Relaxed structures from a DFT study of an adlayer of CN on Si-terminated HfSi(210) (axes b < c < a)

They can include metastable forms and reference structures, such as a clean host or a free molecule. Learned potentials proposed many of the starting structures, and made any amorphous part.

A slab (C7Hf24N7Si24), relaxed in rev-vdW-DF2 with the first 20 atoms held:
62
Lattice="11.48 0 0 -4.7718 9.3161 0 0 0 22.5" pbc="T T F"
Si 0.788 1.233 6
Si 4.815 4.577 6
Si -1.598 5.891 6
Si 2.429 9.235 6
Hf 9.566 1.217 6.156
Hf 3.223 2.393 6.156
Hf 7.18 5.875 6.156
Hf 0.837 7.051 6.156
Hf 6.514 2.595 6.669
Hf 0.172 3.771 6.669
Hf 4.129 7.253 6.669
Hf -2.214 8.428 6.669
Si 4.923 0.411 6.825
Si 8.95 3.754 6.825
Si 2.537 5.069 6.825
Si 6.564 8.412 6.825
Si 2.329 3.303 8.543
Si 7.395 4.618 8.543
Si -0.057 7.961 8.543
Si 5.009 9.276 8.543
Hf 0.737 1.117 8.743
Hf 4.691 4.611 8.705
Hf -1.637 5.762 8.704
Hf 2.307 9.311 8.707
Hf 4.028 1.332 9.203
Hf 9.17 2.507 9.229
Hf 1.654 5.983 9.159
Hf 6.792 7.149 9.157
Si 6.452 2.503 9.397
Si 0.038 3.821 9.407
Si 4.103 7.137 9.413
Si -2.326 8.457 9.38
Si -2.615 6.623 10.983
Si -0.132 2.102 11.101
Si 4.882 3.303 11.1
Si 2.637 8.096 11.05
Hf 2.176 3.402 11.213
Hf 7.28 4.481 11.293
Hf -0.134 8.051 11.383
Hf 5.111 9.138 11.435
Si 1.597 6.127 11.762
Hf 6.649 1.269 11.852
Hf 4.229 5.858 11.934
Si 6.778 7.007 11.904
Hf -3.117 9.259 11.916
Si 3.895 1.38 12.009
Si 9.117 2.354 12.065
Hf -0.678 4.838 12.084
C 2.578 4.91 12.94
N 1.299 4.592 12.967
C -1.89 7.749 13.053
C 11.18 0.402 13.202
C 6.825 3.023 13.245
N -1.226 6.728 13.157
C 4.498 7.927 13.221
C 0.991 8.781 13.213
C 9.739 3.206 13.585
N 6.981 4.145 13.632
N 6.503 0.087 13.913
N 0.635 0.616 13.913
N 4.257 7.027 13.963
N -1.17 3.979 14.274

A slab (C7Hf24N7Si24), relaxed in rev-vdW-DF2 with the first 20 atoms held:
62
Lattice="11.48 0 0 -4.7718 9.3161 0 0 0 22.5" pbc="T T F"
Si 0.788 1.233 6
Si 4.815 4.577 6
Si -1.598 5.891 6
Si 2.429 9.235 6
Hf 9.566 1.217 6.156
Hf 3.223 2.393 6.156
Hf 7.18 5.875 6.156
Hf 0.837 7.051 6.156
Hf 6.514 2.595 6.669
Hf 0.172 3.771 6.669
Hf 4.129 7.253 6.669
Hf -2.214 8.428 6.669
Si 4.923 0.411 6.825
Si 8.95 3.754 6.825
Si 2.537 5.069 6.825
Si 6.564 8.412 6.825
Si 2.329 3.303 8.543
Si 7.395 4.618 8.543
Si -0.057 7.961 8.543
Si 5.009 9.276 8.543
Hf 0.753 1.109 8.692
Hf 4.686 4.636 8.71
Hf -1.621 5.765 8.71
Hf 2.301 9.27 8.741
Hf 4.036 1.343 9.146
Hf 9.149 2.488 9.168
Hf 1.66 5.98 9.211
Hf 6.799 7.159 9.177
Si 6.462 2.496 9.372
Si 0.031 3.802 9.393
Si 4.093 7.124 9.411
Si -2.317 8.497 9.494
Si -0.269 2.002 10.97
Si 4.81 3.321 10.97
Si -2.347 6.69 11.108
Si 2.586 7.986 11.104
Hf 2.114 3.29 11.245
Hf 5 9.084 11.242
Hf 7.446 4.525 11.394
Hf -0.129 8.121 11.501
Si 6.932 7.093 11.803
Si 3.907 1.395 11.863
Hf 6.668 1.381 11.895
Hf -0.759 4.6 11.949
Si 9.128 2.357 11.966
Si 1.538 6.005 12.034
Hf 4.527 5.936 12.05
Hf 1.4 0.213 12.271
C 6.163 3.258 13.036
N 5.397 7.651 12.993
C 6.394 8.511 13.04
N 5.741 4.399 13.139
C 1.076 2.264 13.246
C 1.126 8.866 13.24
N 0.697 3.415 13.266
C 8.702 4.913 13.262
C -1.438 8.285 13.331
C 2.565 5.888 13.563
N 6.627 0.197 13.926
N -1.809 5.086 13.94
N -2.279 8.651 14.088
N 3.485 5.826 14.303

A slab (C7Hf24N7Si24), relaxed in rev-vdW-DF2 with the first 20 atoms held:
62
Lattice="11.48 0 0 -4.7718 9.3161 0 0 0 22.5" pbc="T T F"
Si 0.788 1.233 6
Si 4.815 4.577 6
Si -1.598 5.891 6
Si 2.429 9.235 6
Hf 9.566 1.217 6.156
Hf 3.223 2.393 6.156
Hf 7.18 5.875 6.156
Hf 0.837 7.051 6.156
Hf 6.514 2.595 6.669
Hf 0.172 3.771 6.669
Hf 4.129 7.253 6.669
Hf -2.214 8.428 6.669
Si 4.923 0.411 6.825
Si 8.95 3.754 6.825
Si 2.537 5.069 6.825
Si 6.564 8.412 6.825
Si 2.329 3.303 8.543
Si 7.395 4.618 8.543
Si -0.057 7.961 8.543
Si 5.009 9.276 8.543
Hf 0.758 1.11 8.71
Hf 4.679 4.614 8.746
Hf -1.634 5.771 8.71
Hf 2.299 9.295 8.721
Hf 1.663 6.008 9.118
Hf 4.04 1.318 9.226
Hf 9.175 2.501 9.176
Hf 6.764 7.154 9.174
Si 6.47 2.476 9.418
Si 4.075 7.159 9.379
Si -2.351 8.455 9.359
Si 0.081 3.847 9.488
Si -2.684 6.676 10.965
Si 2.406 7.953 10.98
Si 0.004 2.066 11.088
Si 4.949 3.316 11.116
Hf 7.363 4.435 11.261
Hf -0.298 7.905 11.257
Hf 5.034 9.208 11.38
Hf 2.243 3.436 11.514
Si 9.307 2.512 11.815
Si 1.466 5.993 11.79
Hf 4.267 6.03 11.891
Hf -3.19 9.249 11.874
Hf 6.913 1.274 12.046
Si 6.714 7.025 11.989
Si 3.87 1.304 12.06
Hf -1.023 4.944 12.586
N 7.73 2.981 12.993
C 3.766 7.916 13.013
C 8.719 3.86 13.106
C -1.921 7.896 13.111
N 3.355 9.062 13.13
C 11.067 0.314 13.231
C 3.469 4.226 13.251
C 0.958 3.541 13.363
N -1.202 6.954 13.424
C 4.95 1.178 13.55
N 0.535 0.5 13.93
N 4.183 4.892 13.936
N 0.127 3.891 14.144
N 5.85 1.076 14.31

A slab (C8Hf24N8Si24), relaxed in rev-vdW-DF2 with the first 20 atoms held:
64
Lattice="11.48 0 0 -4.7718 9.3161 0 0 0 22.5" pbc="T T F"
Si 0.788 1.233 6
Si 4.815 4.577 6
Si -1.598 5.891 6
Si 2.429 9.235 6
Hf 9.566 1.217 6.156
Hf 3.223 2.393 6.156
Hf 7.18 5.875 6.156
Hf 0.837 7.051 6.156
Hf 6.514 2.595 6.669
Hf 0.172 3.771 6.669
Hf 4.129 7.253 6.669
Hf -2.214 8.428 6.669
Si 4.923 0.411 6.825
Si 8.95 3.754 6.825
Si 2.537 5.069 6.825
Si 6.564 8.412 6.825
Si 2.329 3.303 8.543
Si 7.395 4.618 8.543
Si -0.057 7.961 8.543
Si 5.009 9.276 8.543
Hf 0.744 1.097 8.743
Hf 4.703 4.611 8.67
Hf -1.625 5.756 8.725
Hf 2.305 9.302 8.703
Hf 6.814 7.146 9.133
Hf 4.037 1.324 9.21
Hf 9.171 2.507 9.233
Hf 1.652 5.98 9.172
Si 6.457 2.492 9.371
Si 0.056 3.801 9.409
Si -2.302 8.451 9.395
Si 4.123 7.135 9.466
Si 4.852 3.318 11.029
Si -2.653 6.618 10.992
Si -0.125 2.048 11.105
Si 2.667 8.107 11.066
Hf 2.161 3.374 11.238
Hf 7.265 4.442 11.266
Hf -0.082 8.011 11.387
Hf 5.104 9.109 11.453
Hf 6.71 1.264 11.773
Si 1.875 6.055 11.784
Si 6.639 6.912 11.808
Hf -3.166 9.168 11.924
Hf -0.638 4.861 11.998
Si 3.891 1.281 12.114
Si 9.124 2.348 12.052
N 1.184 4.529 12.924
C -1.889 7.682 13.019
C 2.478 4.8 13.111
N -1.139 6.716 13.122
C 4.643 7.684 13.132
C 6.811 2.962 13.159
C 1.029 8.801 13.199
C 11.149 0.318 13.258
Hf 4.586 4.773 13.336
C 9.7 3.28 13.537
N 6.694 4.048 13.697
C 4.073 2.154 13.77
N 6.51 0.106 13.928
N 0.633 0.523 13.934
N 4.496 6.82 13.944
N -1.321 4.061 14.295
N 4.177 3.008 14.589

A slab (C8Hf24N8Si24), relaxed in rev-vdW-DF2 with the first 20 atoms held:
64
Lattice="11.48 0 0 -4.7718 9.3161 0 0 0 22.5" pbc="T T F"
Si 0.788 1.233 6
Si 4.815 4.577 6
Si -1.598 5.891 6
Si 2.429 9.235 6
Hf 9.566 1.217 6.156
Hf 3.223 2.393 6.156
Hf 7.18 5.875 6.156
Hf 0.837 7.051 6.156
Hf 6.514 2.595 6.669
Hf 0.172 3.771 6.669
Hf 4.129 7.253 6.669
Hf -2.214 8.428 6.669
Si 4.923 0.411 6.825
Si 8.95 3.754 6.825
Si 2.537 5.069 6.825
Si 6.564 8.412 6.825
Si 2.329 3.303 8.543
Si 7.395 4.618 8.543
Si -0.057 7.961 8.543
Si 5.009 9.276 8.543
Hf 0.748 1.118 8.73
Hf 4.694 4.643 8.709
Hf -1.631 5.763 8.725
Hf 2.302 9.259 8.736
Hf 4.027 1.344 9.152
Hf 9.149 2.486 9.189
Hf 1.653 5.967 9.212
Hf 6.797 7.141 9.157
Si 6.485 2.468 9.359
Si 0.04 3.79 9.357
Si 4.103 7.138 9.406
Si -2.324 8.485 9.41
Si 4.89 3.287 10.92
Si -0.296 2.001 10.988
Si -2.519 6.772 11.056
Si 2.587 7.976 11.093
Hf 2.207 3.356 11.28
Hf 4.994 9.088 11.251
Hf 7.403 4.546 11.377
Hf -0.181 8.106 11.486
Hf -0.789 4.677 11.787
Hf 6.626 1.333 11.912
Si 3.975 1.406 11.871
Si 6.835 7.255 11.877
Hf 1.569 0.237 11.997
Hf 4.549 5.825 12.017
Si 1.451 6.083 12.004
Si 9.084 2.39 12.116
C 0.382 3.15 12.81
N 1.068 2.125 12.993
C 6.188 3.227 13.06
N 5.816 4.383 13.167
C 8.712 4.997 13.183
C 2.476 5.116 13.164
C 4.553 8.053 13.227
C 1.056 8.831 13.242
C -1.537 8.267 13.281
N 3.156 4.168 13.458
N -1.799 5.209 13.841
N 6.557 0.161 13.926
C 9.396 2.075 13.908
N 4.339 7.095 13.908
N -2.462 8.657 13.924
N 9.561 1.826 15.037

A slab (C8Hf24N8Si24), relaxed in rev-vdW-DF2 with the first 20 atoms held:
64
Lattice="11.48 0 0 -4.7718 9.3161 0 0 0 22.5" pbc="T T F"
Si 0.788 1.233 6
Si 4.815 4.577 6
Si -1.598 5.891 6
Si 2.429 9.235 6
Hf 9.566 1.217 6.156
Hf 3.223 2.393 6.156
Hf 7.18 5.875 6.156
Hf 0.837 7.051 6.156
Hf 6.514 2.595 6.669
Hf 0.172 3.771 6.669
Hf 4.129 7.253 6.669
Hf -2.214 8.428 6.669
Si 4.923 0.411 6.825
Si 8.95 3.754 6.825
Si 2.537 5.069 6.825
Si 6.564 8.412 6.825
Si 2.329 3.303 8.543
Si 7.395 4.618 8.543
Si -0.057 7.961 8.543
Si 5.009 9.276 8.543
Hf 0.773 1.098 8.701
Hf 4.686 4.611 8.745
Hf -1.648 5.775 8.705
Hf 2.302 9.291 8.708
Hf 4.046 1.321 9.232
Hf 9.177 2.504 9.164
Hf 1.646 5.997 9.157
Hf 6.782 7.147 9.21
Si 6.479 2.462 9.406
Si 0.062 3.829 9.411
Si 4.086 7.148 9.377
Si -2.33 8.441 9.391
Si -0.02 2.072 11.032
Si 2.427 7.988 10.976
Si 4.986 3.334 11.098
Si -2.564 6.685 11.087
Hf 7.407 4.41 11.209
Hf -0.224 7.962 11.281
Hf 2.278 3.457 11.432
Hf 5.047 9.155 11.387
Hf 1.597 0.055 11.816
Si 9.272 2.361 11.779
Hf -0.9 4.661 11.945
Hf 4.226 6.023 11.894
Si 1.515 6.072 11.913
Hf 6.884 1.281 12.079
Si 3.912 1.386 12.08
Si 6.74 7.065 12.066
C 8.856 3.867 12.944
N 7.836 3.026 12.954
C 3.754 7.907 13.056
C 11.092 0.323 13.195
C 0.945 3.68 13.223
C 3.51 4.17 13.195
C -1.663 8.48 13.22
N 3.328 9.046 13.155
C 4.961 1.392 13.605
N -0.673 7.945 13.622
C 7.154 6.603 13.804
N 0.556 0.58 13.88
N 4.236 4.817 13.885
N 0.076 4.007 13.968
N 5.927 1.397 14.287
N 7.405 6.253 14.89

A slab (C9Hf24N9Si24), relaxed in rev-vdW-DF2 with the first 20 atoms held:
66
Lattice="11.48 0 0 -4.7718 9.3161 0 0 0 22.5" pbc="T T F"
Si 0.788 1.233 6
Si 4.815 4.577 6
Si -1.598 5.891 6
Si 2.429 9.235 6
Hf 9.566 1.217 6.156
Hf 3.223 2.393 6.156
Hf 7.18 5.875 6.156
Hf 0.837 7.051 6.156
Hf 6.514 2.595 6.669
Hf 0.172 3.771 6.669
Hf 4.129 7.253 6.669
Hf -2.214 8.428 6.669
Si 4.923 0.411 6.825
Si 8.95 3.754 6.825
Si 2.537 5.069 6.825
Si 6.564 8.412 6.825
Si 2.329 3.303 8.543
Si 7.395 4.618 8.543
Si -0.057 7.961 8.543
Si 5.009 9.276 8.543
Hf 4.694 4.637 8.704
Hf -1.631 5.774 8.7
Hf 2.316 9.303 8.698
Hf 0.728 1.12 8.76
Hf 3.991 1.317 9.156
Hf 9.166 2.506 9.201
Hf 1.643 5.986 9.155
Hf 6.776 7.136 9.206
Si 6.455 2.482 9.344
Si 0.039 3.827 9.423
Si -2.352 8.454 9.398
Si 4.097 7.138 9.455
Si 4.829 3.267 10.904
Si -2.595 6.623 10.992
Si -0.138 2.115 11.142
Si 2.636 8.142 11.057
Hf 7.28 4.47 11.195
Hf 2.163 3.42 11.264
Hf -0.098 8.055 11.358
Hf 5.07 9.177 11.412
Hf 6.708 1.36 11.839
Si 1.647 6.152 11.764
Hf 1.688 0.024 11.936
Si 4.049 1.279 11.88
Si 6.819 7.088 12.047
Si 9.108 2.448 12.09
Hf -0.692 4.891 12.087
Hf 4.304 5.738 12.124
C 6.2 3.216 12.988
N 1.251 4.655 12.988
C 2.528 4.953 13.009
N 5.767 4.356 13.12
C -1.81 7.844 13.068
C 11.125 0.353 13.185
N -1.167 6.816 13.163
C 4.393 7.999 13.195
C 1 8.858 13.208
C 3.172 1.938 13.371
C 9.657 3.308 13.638
C 7.183 6.705 13.823
N 6.507 0.202 13.875
N 0.553 0.455 13.949
N 4.153 7.13 13.974
N -1.284 4.127 14.301
N 2.732 2.373 14.371
N 7.431 6.381 14.916

A slab (C9Hf24N9Si24), relaxed in rev-vdW-DF2 with the first 20 atoms held:
66
Lattice="11.48 0 0 -4.7718 9.3161 0 0 0 22.5" pbc="T T F"
Si 0.788 1.233 6
Si 4.815 4.577 6
Si -1.598 5.891 6
Si 2.429 9.235 6
Hf 9.566 1.217 6.156
Hf 3.223 2.393 6.156
Hf 7.18 5.875 6.156
Hf 0.837 7.051 6.156
Hf 6.514 2.595 6.669
Hf 0.172 3.771 6.669
Hf 4.129 7.253 6.669
Hf -2.214 8.428 6.669
Si 4.923 0.411 6.825
Si 8.95 3.754 6.825
Si 2.537 5.069 6.825
Si 6.564 8.412 6.825
Si 2.329 3.303 8.543
Si 7.395 4.618 8.543
Si -0.057 7.961 8.543
Si 5.009 9.276 8.543
Hf 0.771 1.091 8.694
Hf 4.691 4.621 8.667
Hf -1.638 5.761 8.731
Hf 2.291 9.241 8.742
Hf 9.135 2.463 9.154
Hf 1.635 5.984 9.199
Si 6.462 2.47 9.348
Si 0.03 3.797 9.31
Hf 4 1.315 9.378
Si 4.073 7.136 9.378
Hf 6.787 7.14 9.392
Si -2.302 8.412 9.4
Si -0.261 2.066 10.884
Si 5.023 3.351 10.956
Si -2.429 6.701 11.139
Si 2.655 7.931 11.174
Hf 4.95 9.213 11.194
Hf 2.22 3.318 11.292
Hf 7.4 4.518 11.292
N 6.394 6.321 11.513
C 6.329 7.647 11.687
Hf -0.079 7.963 11.702
Hf 1.377 0.04 11.765
Hf -0.625 4.644 11.831
Hf 6.657 1.266 11.874
Si 1.715 5.894 11.886
Si 9.132 2.599 11.984
Hf 4.391 5.85 12.099
Si 3.842 1.217 12.233
C 0.443 3.007 12.908
N 1.05 1.942 13.026
C -1.612 8.997 13.124
C 9.353 1.252 13.219
C 6.831 3.034 13.217
N 3.709 4 13.184
C 3.69 2.792 13.267
C -0.605 6.549 13.342
Si -3.523 7.146 13.418
C 1.216 8.768 13.365
N 6.962 4.156 13.617
N 9.816 0.251 13.666
N -2.642 8.617 13.831
N 6.628 0.212 14.022
N -1.093 5.658 13.973
N 5.23 6.51 14.065
C 6.281 6.949 14.364

A slab (C9Hf24N9Si24), relaxed in rev-vdW-DF2 with the first 20 atoms held:
66
Lattice="11.48 0 0 -4.7718 9.3161 0 0 0 22.5" pbc="T T F"
Si 0.788 1.233 6
Si 4.815 4.577 6
Si -1.598 5.891 6
Si 2.429 9.235 6
Hf 9.566 1.217 6.156
Hf 3.223 2.393 6.156
Hf 7.18 5.875 6.156
Hf 0.837 7.051 6.156
Hf 6.514 2.595 6.669
Hf 0.172 3.771 6.669
Hf 4.129 7.253 6.669
Hf -2.214 8.428 6.669
Si 4.923 0.411 6.825
Si 8.95 3.754 6.825
Si 2.537 5.069 6.825
Si 6.564 8.412 6.825
Si 2.329 3.303 8.543
Si 7.395 4.618 8.543
Si -0.057 7.961 8.543
Si 5.009 9.276 8.543
Hf 0.76 1.105 8.68
Hf 4.697 4.633 8.703
Hf -1.608 5.763 8.697
Hf 2.304 9.266 8.755
Hf 9.153 2.464 9.144
Hf 4.011 1.333 9.212
Hf 1.663 5.987 9.2
Hf 6.794 7.151 9.16
Si 6.456 2.479 9.398
Si 0.049 3.808 9.379
Si 4.105 7.125 9.424
Si -2.325 8.481 9.457
Si -0.211 2.004 10.929
Si 4.829 3.358 10.995
Si -2.331 6.689 11.073
Si 2.62 8.003 11.135
Hf 2.156 3.36 11.188
Hf 5.03 9.088 11.262
Hf 7.474 4.545 11.365
Hf -0.101 8.098 11.427
Si 9.177 2.561 11.844
Si 6.956 7.07 11.769
Hf 6.759 1.386 11.932
Hf -0.671 4.684 11.916
Hf 1.438 0.184 12.102
Si 3.984 1.427 12.062
Hf 4.556 5.923 12.083
Si 1.616 6.025 12.066
N 5.502 7.632 12.994
C 6.489 8.49 13.009
C 1.082 2.228 13.104
C 6.285 3.286 13.06
N 5.825 4.41 13.149
N 0.708 3.382 13.19
C 8.758 4.921 13.232
C -1.456 8.246 13.208
C 1.049 8.867 13.193
C 9.191 1.483 13.347
C 2.608 5.927 13.63
C 3.873 1.952 13.837
N -1.746 5.105 13.895
N 6.437 0.229 13.952
N -2.295 8.563 13.992
N 9.279 0.868 14.346
N 3.583 5.89 14.299
N 3.716 2.366 14.918

A slab (C9Hf24N9Si24), relaxed in rev-vdW-DF2 with the first 20 atoms held:
66
Lattice="11.48 0 0 -4.7718 9.3161 0 0 0 22.5" pbc="T T F"
Si 0.788 1.233 6
Si 4.815 4.577 6
Si -1.598 5.891 6
Si 2.429 9.235 6
Hf 9.566 1.217 6.156
Hf 3.223 2.393 6.156
Hf 7.18 5.875 6.156
Hf 0.837 7.051 6.156
Hf 6.514 2.595 6.669
Hf 0.172 3.771 6.669
Hf 4.129 7.253 6.669
Hf -2.214 8.428 6.669
Si 4.923 0.411 6.825
Si 8.95 3.754 6.825
Si 2.537 5.069 6.825
Si 6.564 8.412 6.825
Si 2.329 3.303 8.543
Si 7.395 4.618 8.543
Si -0.057 7.961 8.543
Si 5.009 9.276 8.543
Hf 4.693 4.641 8.695
Hf -1.629 5.771 8.686
Hf 2.318 9.301 8.699
Hf 0.733 1.116 8.756
Hf 3.996 1.325 9.156
Hf 9.17 2.505 9.203
Hf 1.643 5.989 9.164
Hf 6.78 7.131 9.197
Si 6.46 2.48 9.343
Si 0.042 3.828 9.422
Si -2.345 8.46 9.427
Si 4.1 7.137 9.454
Si 4.835 3.29 10.896
Si -2.565 6.596 10.995
Si -0.118 2.105 11.14
Si 2.641 8.139 11.056
Hf 7.289 4.468 11.199
Hf 2.167 3.43 11.256
Hf -0.095 8.094 11.367
Hf 5.075 9.18 11.412
Hf 6.725 1.368 11.841
Si 1.631 6.166 11.782
Si 4.064 1.329 11.883
Hf 1.711 0.036 11.972
Si 6.83 7.107 12.019
Si 9.13 2.451 12.097
Hf -0.706 4.902 12.06
Hf 4.303 5.745 12.13
C 6.217 3.223 12.998
N 1.248 4.645 12.988
C 2.52 4.956 13.01
C -1.318 6.848 13.043
N 5.778 4.361 13.12
C 11.131 0.35 13.181
N -1.719 7.997 13.159
C 4.393 8.009 13.197
C 1.027 8.873 13.21
C 3.208 1.952 13.399
C 9.678 3.322 13.64
C 7.207 6.72 13.789
N 6.53 0.213 13.885
N 0.567 0.46 13.937
N 4.162 7.135 13.974
N -1.294 4.154 14.312
N 2.785 2.349 14.422
N 7.47 6.393 14.879

A slab (C10Hf24N10Si24), relaxed in rev-vdW-DF2 with the first 20 atoms held:
68
Lattice="11.48 0 0 -4.7718 9.3161 0 0 0 22.5" pbc="T T F"
Si 0.788 1.233 6
Si 4.815 4.577 6
Si -1.598 5.891 6
Si 2.429 9.235 6
Hf 9.566 1.217 6.156
Hf 3.223 2.393 6.156
Hf 7.18 5.875 6.156
Hf 0.837 7.051 6.156
Hf 6.514 2.595 6.669
Hf 0.172 3.771 6.669
Hf 4.129 7.253 6.669
Hf -2.214 8.428 6.669
Si 4.923 0.411 6.825
Si 8.95 3.754 6.825
Si 2.537 5.069 6.825
Si 6.564 8.412 6.825
Si 2.329 3.303 8.543
Si 7.395 4.618 8.543
Si -0.057 7.961 8.543
Si 5.009 9.276 8.543
Hf 0.758 1.102 8.731
Hf 4.678 4.618 8.666
Hf 2.298 9.26 8.713
Hf -1.645 5.767 8.757
Hf 9.163 2.469 9.195
Hf 1.624 5.97 9.178
Hf 4.034 1.353 9.273
Si 6.487 2.488 9.336
Si 4.045 7.142 9.315
Hf 6.808 7.152 9.263
Si 0.024 3.782 9.361
Si -2.299 8.456 9.437
Si -0.277 1.968 10.987
Si 5.055 3.372 10.958
Si 2.611 7.912 11.05
Si -2.478 6.785 11.236
Hf 5.053 9.005 11.234
Hf 2.243 3.361 11.266
C 6.291 6.891 11.297
Hf 7.366 4.636 11.384
Hf 6.748 1.224 11.744
Hf -0.105 8.068 11.71
Hf 1.558 0.113 11.854
Hf -0.707 4.633 11.85
Si 1.644 5.937 11.879
Hf 4.297 5.859 11.963
Si 4.096 1.422 12.097
Si 9.147 2.341 12.174
N 6.413 6.208 12.506
C 0.477 3.074 12.792
N 1.132 2.018 12.889
C 6.953 2.918 13.165
N 3.729 4.036 13.212
C 4.501 8.069 13.206
C 3.722 2.838 13.341
C -0.617 6.586 13.323
C 1.309 8.785 13.303
C -1.344 9.066 13.319
Si 7.313 7.452 13.389
N 7.171 3.971 13.683
N 6.813 0.167 13.926
C 9.638 2.145 13.946
N -1.005 5.618 13.902
N 4.22 7.147 13.905
N -2.238 9.25 14.095
N 9.929 1.887 15.047
C 7.574 6.893 15.119
N 7.738 6.612 16.238

A slab (C10Hf24N10Si24), relaxed in rev-vdW-DF2 with the first 20 atoms held:
68
Lattice="11.48 0 0 -4.7718 9.3161 0 0 0 22.5" pbc="T T F"
Si 0.788 1.233 6
Si 4.815 4.577 6
Si -1.598 5.891 6
Si 2.429 9.235 6
Hf 9.566 1.217 6.156
Hf 3.223 2.393 6.156
Hf 7.18 5.875 6.156
Hf 0.837 7.051 6.156
Hf 6.514 2.595 6.669
Hf 0.172 3.771 6.669
Hf 4.129 7.253 6.669
Hf -2.214 8.428 6.669
Si 4.923 0.411 6.825
Si 8.95 3.754 6.825
Si 2.537 5.069 6.825
Si 6.564 8.412 6.825
Si 2.329 3.303 8.543
Si 7.395 4.618 8.543
Si -0.057 7.961 8.543
Si 5.009 9.276 8.543
Hf 0.759 1.093 8.746
Hf 4.686 4.628 8.676
Hf 2.293 9.284 8.732
Hf -1.647 5.783 8.772
Hf 9.136 2.484 9.2
Hf 1.634 5.971 9.184
Hf 4.039 1.338 9.25
Hf 6.8 7.149 9.28
Si 4.049 7.15 9.293
Si 6.442 2.523 9.378
Si 0.022 3.804 9.381
Si -2.302 8.447 9.473
Si -0.304 2.01 10.959
Si 4.92 3.409 11.094
Si 2.648 7.95 11.076
Hf 2.224 3.214 11.203
Hf 4.986 9.124 11.162
Si -2.513 6.72 11.273
Hf 7.334 4.592 11.399
C 6.517 7.152 11.436
Hf -0.088 7.989 11.513
Hf 4.515 5.977 11.736
Hf 6.678 1.24 11.756
Si 1.691 5.843 11.922
Si 4.011 1.363 11.993
Hf -0.705 4.512 11.975
Hf -3.428 9.301 12.004
Si 9.08 2.325 12.054
N 6.5 6.315 12.575
C 0.632 3.016 12.918
N 1.343 2.027 13.086
C 5.841 8.989 13.127
C -1.334 9.179 13.14
C 6.828 2.924 13.196
C -0.505 6.604 13.203
C 1.249 8.721 13.172
C 2.755 5.923 13.433
N 7.044 3.993 13.68
Si 7.638 7.121 13.666
C 9.649 2.776 13.782
N 6.748 0.049 13.859
N -0.794 5.703 13.932
N 3.822 5.966 13.964
N 6.655 8.611 13.957
N -2.149 8.954 14.011
N 9.815 2.78 14.941
C 7.995 6.379 15.288
N 8.245 5.961 16.344

A slab (C10Hf24N10Si24), relaxed in rev-vdW-DF2 with the first 20 atoms held:
68
Lattice="11.48 0 0 -4.7718 9.3161 0 0 0 22.5" pbc="T T F"
Si 0.788 1.233 6
Si 4.815 4.577 6
Si -1.598 5.891 6
Si 2.429 9.235 6
Hf 9.566 1.217 6.156
Hf 3.223 2.393 6.156
Hf 7.18 5.875 6.156
Hf 0.837 7.051 6.156
Hf 6.514 2.595 6.669
Hf 0.172 3.771 6.669
Hf 4.129 7.253 6.669
Hf -2.214 8.428 6.669
Si 4.923 0.411 6.825
Si 8.95 3.754 6.825
Si 2.537 5.069 6.825
Si 6.564 8.412 6.825
Si 2.329 3.303 8.543
Si 7.395 4.618 8.543
Si -0.057 7.961 8.543
Si 5.009 9.276 8.543
Hf 0.757 1.107 8.724
Hf 4.682 4.622 8.706
Hf 2.299 9.291 8.72
Hf -1.643 5.774 8.767
Hf 4.035 1.346 9.218
Hf 9.146 2.482 9.21
Hf 1.619 5.961 9.168
Si 4.05 7.149 9.302
Hf 6.797 7.162 9.268
Si 6.447 2.517 9.395
Si 0.033 3.782 9.366
Si -2.304 8.467 9.415
Si -0.255 1.978 10.989
Si 2.648 7.985 11.046
Si 4.982 3.373 11.134
Hf 2.253 3.35 11.217
Si -2.516 6.842 11.211
Hf 5.059 9.072 11.205
Hf 7.376 4.653 11.413
C 6.457 7.04 11.359
Hf -0.069 7.992 11.384
Hf 6.756 1.238 11.752
Hf 4.466 5.978 11.814
Hf 1.575 0.152 11.927
Hf -0.769 4.675 11.851
Si 1.613 6.006 11.859
Si 4.031 1.342 11.989
Si 9.164 2.348 12.154
N 6.526 6.306 12.552
C 0.469 3.151 12.783
N 1.143 2.12 12.922
C 2.567 5.065 13.094
C 1.087 8.806 13.142
C 6.953 2.937 13.191
C -0.738 6.757 13.153
C 4.521 8.142 13.164
N 3.417 4.234 13.34
Si 7.368 7.529 13.526
C 3.375 0.713 13.607
N 7.19 3.997 13.687
N -1.046 5.805 13.809
N 6.576 0.113 13.861
C 9.635 2.254 13.941
N 4.261 7.211 13.86
N 2.584 0.123 14.27
N 9.912 2.042 15.056
C 7.529 6.925 15.251
N 7.638 6.611 16.368
